Relaxed surfaces of TiAl2Ga2 (I4/mmm)

Miller indices refer to the conventional cell with roughly a = 3.9 Å, c = 21.4 Å. A slab's termination, or an adsorbate's site, needn't be the most stable one. Unless it was free, the lattice is the bulk crystal's, which may come from another functional.

A (114) slab (16 Al, 16 Ga and 8 Ti atoms), relaxed in r2SCAN with the first 20 atoms held:
40
Lattice="5.4937 0 0 2.7469 12.0135 0 0 0 23.1672" pbc="T T F"
Ga 1.373 5.254 9.793
Ga 4.12 5.254 9.793
Al 2.747 2.821 10.086
Ti 5.494 2.887 10.12
Al 1.373 0.354 10.362
Al 4.12 0.354 10.362
Ti 2.747 9.835 10.604
Al 5.494 9.901 10.638
Ga 4.12 7.468 10.932
Ga 6.867 7.468 10.932
Ga 1.373 3.998 12.236
Ga 4.12 3.998 12.236
Al 5.494 1.565 12.529
Ti 2.747 1.631 12.563
Al 4.12 11.112 12.805
Al 6.867 11.112 12.805
Ti 5.494 8.579 13.047
Al 2.747 8.645 13.081
Ga 4.12 6.212 13.374
Ga 6.867 6.212 13.374
Al 5.494 4.101 7.438
Ga 4.057 6.473 7.411
Ga 6.93 6.473 7.411
Ti 2.747 4.149 7.793
Al 1.406 1.668 7.958
Al 4.088 1.668 7.958
Al 2.747 11.287 8.04
Ga 4.133 8.886 8.18
Ga 6.855 8.886 8.18
Ti 5.494 11.144 8.264
Ti 5.494 0.322 14.903
Ga 1.361 2.579 14.987
Ga 4.133 2.579 14.987
Al 2.747 0.179 15.127
Al 4.088 9.798 15.209
Al 6.9 9.798 15.209
Ti 2.747 7.317 15.375
Al 5.494 7.365 15.729
Ga 1.436 4.992 15.756
Ga 4.057 4.992 15.756

A (114) slab (16 Al, 16 Ga and 8 Ti atoms), relaxed in r2SCAN with the first 20 atoms held:
40
Lattice="5.4937 0 0 2.7469 12.0135 0 0 0 23.1672" pbc="T T F"
Al 5.494 4.101 6.188
Ga 4.057 6.473 6.161
Ga 6.93 6.473 6.161
Ti 2.747 4.149 6.543
Al 1.406 1.668 6.708
Al 4.088 1.668 6.708
Al 2.747 11.287 6.79
Ga 4.133 8.886 6.93
Ga 6.855 8.886 6.93
Ti 5.494 11.144 7.014
Ga 1.373 5.254 8.543
Ga 4.12 5.254 8.543
Al 2.747 2.821 8.836
Ti 5.494 2.887 8.87
Al 1.373 0.354 9.112
Al 4.12 0.354 9.112
Ti 2.747 9.835 9.354
Al 5.494 9.901 9.388
Ga 4.12 7.468 9.682
Ga 6.867 7.468 9.682
Ga 1.38 3.942 11.092
Ga 4.114 3.942 11.092
Al 5.494 1.584 11.304
Ti 2.747 1.626 11.359
Al 4.125 11.13 11.536
Al 6.862 11.13 11.536
Ti 5.494 8.593 11.751
Al 2.747 8.71 11.785
Ga 4.153 6.245 12.084
Ga 6.835 6.245 12.084
Ti 5.494 0.306 13.66
Ga 1.351 2.564 13.791
Ga 4.142 2.564 13.791
Al 2.747 0.17 13.888
Al 4.091 9.797 13.935
Al 6.897 9.797 13.935
Ti 2.747 7.332 14.08
Al 5.494 7.377 14.448
Ga 1.438 5.005 14.46
Ga 4.056 5.005 14.46

A (114) slab with F added as an adsorbate (32 Al, 1 F, 32 Ga and 16 Ti atoms), relaxed in r2SCAN with the first 40 atoms held:
81
Lattice="10.9875 0 0 2.7469 12.0135 0 0 0 23.1672" pbc="T T F"
Al 5.494 4.101 6.188
Al 10.987 4.101 6.188
Ga 4.057 6.473 6.161
Ga 6.93 6.473 6.161
Ga 9.551 6.473 6.161
Ga 12.424 6.473 6.161
Ti 2.747 4.149 6.543
Ti 8.241 4.149 6.543
Al 1.406 1.668 6.708
Al 4.088 1.668 6.708
Al 6.9 1.668 6.708
Al 9.582 1.668 6.708
Al 2.747 11.287 6.79
Al 8.241 11.287 6.79
Ga 4.133 8.886 6.93
Ga 6.855 8.886 6.93
Ga 9.626 8.886 6.93
Ga 12.349 8.886 6.93
Ti 5.494 11.144 7.014
Ti 10.987 11.144 7.014
Ga 1.373 5.254 8.543
Ga 4.12 5.254 8.543
Ga 6.867 5.254 8.543
Ga 9.614 5.254 8.543
Al 2.747 2.821 8.836
Al 8.241 2.821 8.836
Ti 5.494 2.887 8.87
Ti 10.987 2.887 8.87
Al 1.373 0.354 9.112
Al 4.12 0.354 9.112
Al 6.867 0.354 9.112
Al 9.614 0.354 9.112
Ti 2.747 9.835 9.354
Ti 8.241 9.835 9.354
Al 5.494 9.901 9.388
Al 10.987 9.901 9.388
Ga 4.12 7.468 9.682
Ga 6.867 7.468 9.682
Ga 9.614 7.468 9.682
Ga 12.361 7.468 9.682
Ga 4.128 3.943 11.049
Ga 1.379 3.948 11.072
Ga 6.862 3.944 11.051
Ga 9.611 3.949 11.07
Al 5.495 1.532 11.309
Al 10.987 1.591 11.31
Ti 2.75 1.616 11.36
Ti 8.237 1.62 11.366
Al 4.119 11.115 11.532
Al 6.867 11.11 11.548
Al 9.615 11.11 11.549
Al 12.363 11.114 11.533
Ti 5.497 8.585 11.753
Ti 10.984 8.583 11.751
Al 2.746 8.684 11.78
Al 8.241 8.679 11.78
Ga 4.15 6.224 12.09
Ga 6.835 6.227 12.099
Ga 9.644 6.232 12.099
Ga 12.33 6.231 12.09
Ga 4.091 2.704 13.528
Ga 6.882 2.713 13.538
Ti 10.987 0.292 13.651
Al 2.714 0.093 13.801
Al 8.275 0.094 13.802
Ga 1.359 2.545 13.778
Ga 9.635 2.552 13.79
Al 4.088 9.76 13.946
Al 6.91 9.754 13.943
Al 9.577 9.751 13.942
Al 12.389 9.757 13.947
Ti 5.495 0.364 13.98
Ti 2.744 7.321 14.074
Ti 8.244 7.324 14.091
Ga 1.45 4.977 14.458
Ga 4.067 5.027 14.5
Ga 6.921 5.038 14.515
Ga 9.537 4.985 14.475
Al 5.489 7.373 14.454
Al 10.992 7.352 14.453
F 5.498 0.494 15.759

A (114) slab with F added as an adsorbate (32 Al, 1 F, 32 Ga and 16 Ti atoms), relaxed in r2SCAN with the first 40 atoms held:
81
Lattice="10.9875 0 0 2.7469 12.0135 0 0 0 23.1672" pbc="T T F"
Al 5.494 4.101 6.188
Al 10.987 4.101 6.188
Ga 4.057 6.473 6.161
Ga 6.93 6.473 6.161
Ga 9.551 6.473 6.161
Ga 12.424 6.473 6.161
Ti 2.747 4.149 6.543
Ti 8.241 4.149 6.543
Al 1.406 1.668 6.708
Al 4.088 1.668 6.708
Al 6.9 1.668 6.708
Al 9.582 1.668 6.708
Al 2.747 11.287 6.79
Al 8.241 11.287 6.79
Ga 4.133 8.886 6.93
Ga 6.855 8.886 6.93
Ga 9.626 8.886 6.93
Ga 12.349 8.886 6.93
Ti 5.494 11.144 7.014
Ti 10.987 11.144 7.014
Ga 1.373 5.254 8.543
Ga 4.12 5.254 8.543
Ga 6.867 5.254 8.543
Ga 9.614 5.254 8.543
Al 2.747 2.821 8.836
Al 8.241 2.821 8.836
Ti 5.494 2.887 8.87
Ti 10.987 2.887 8.87
Al 1.373 0.354 9.112
Al 4.12 0.354 9.112
Al 6.867 0.354 9.112
Al 9.614 0.354 9.112
Ti 2.747 9.835 9.354
Ti 8.241 9.835 9.354
Al 5.494 9.901 9.388
Al 10.987 9.901 9.388
Ga 4.12 7.468 9.682
Ga 6.867 7.468 9.682
Ga 9.614 7.468 9.682
Ga 12.361 7.468 9.682
Ga 1.382 3.942 11.098
Ga 4.107 3.949 11.146
Ga 6.878 3.939 11.082
Ga 9.612 3.943 11.101
Ti 2.742 1.622 11.331
Al 5.491 1.572 11.306
Al 10.985 1.594 11.302
Ti 8.236 1.624 11.358
Al 6.853 11.121 11.544
Al 9.618 11.128 11.531
Al 12.357 11.126 11.542
Al 4.113 11.157 11.478
Ti 5.483 8.595 11.798
Ti 10.989 8.598 11.761
Al 2.737 8.681 11.79
Al 8.236 8.707 11.787
Ga 6.888 6.233 12.061
Ga 9.652 6.249 12.08
Ga 12.343 6.248 12.087
Ga 4.186 6.273 12.109
Ti 5.503 0.27 13.667
Ti 10.992 0.319 13.651
Ga 4.147 2.47 13.717
Ga 9.629 2.573 13.744
Ga 1.344 2.58 13.771
Ga 6.834 2.569 13.777
Al 4.082 9.953 13.795
Al 2.761 0.217 13.899
Al 8.242 0.181 13.887
Al 6.882 9.79 13.949
Al 9.593 9.801 13.93
Al 12.395 9.807 13.94
Ti 8.266 7.319 14.082
Ti 2.762 7.325 14.154
Ga 4.084 4.839 14.307
Ga 9.544 4.99 14.447
Al 5.596 7.307 14.405
Al 11.007 7.372 14.44
Ga 1.456 5.009 14.451
Ga 6.919 5 14.466
F 4.239 7.658 15.56
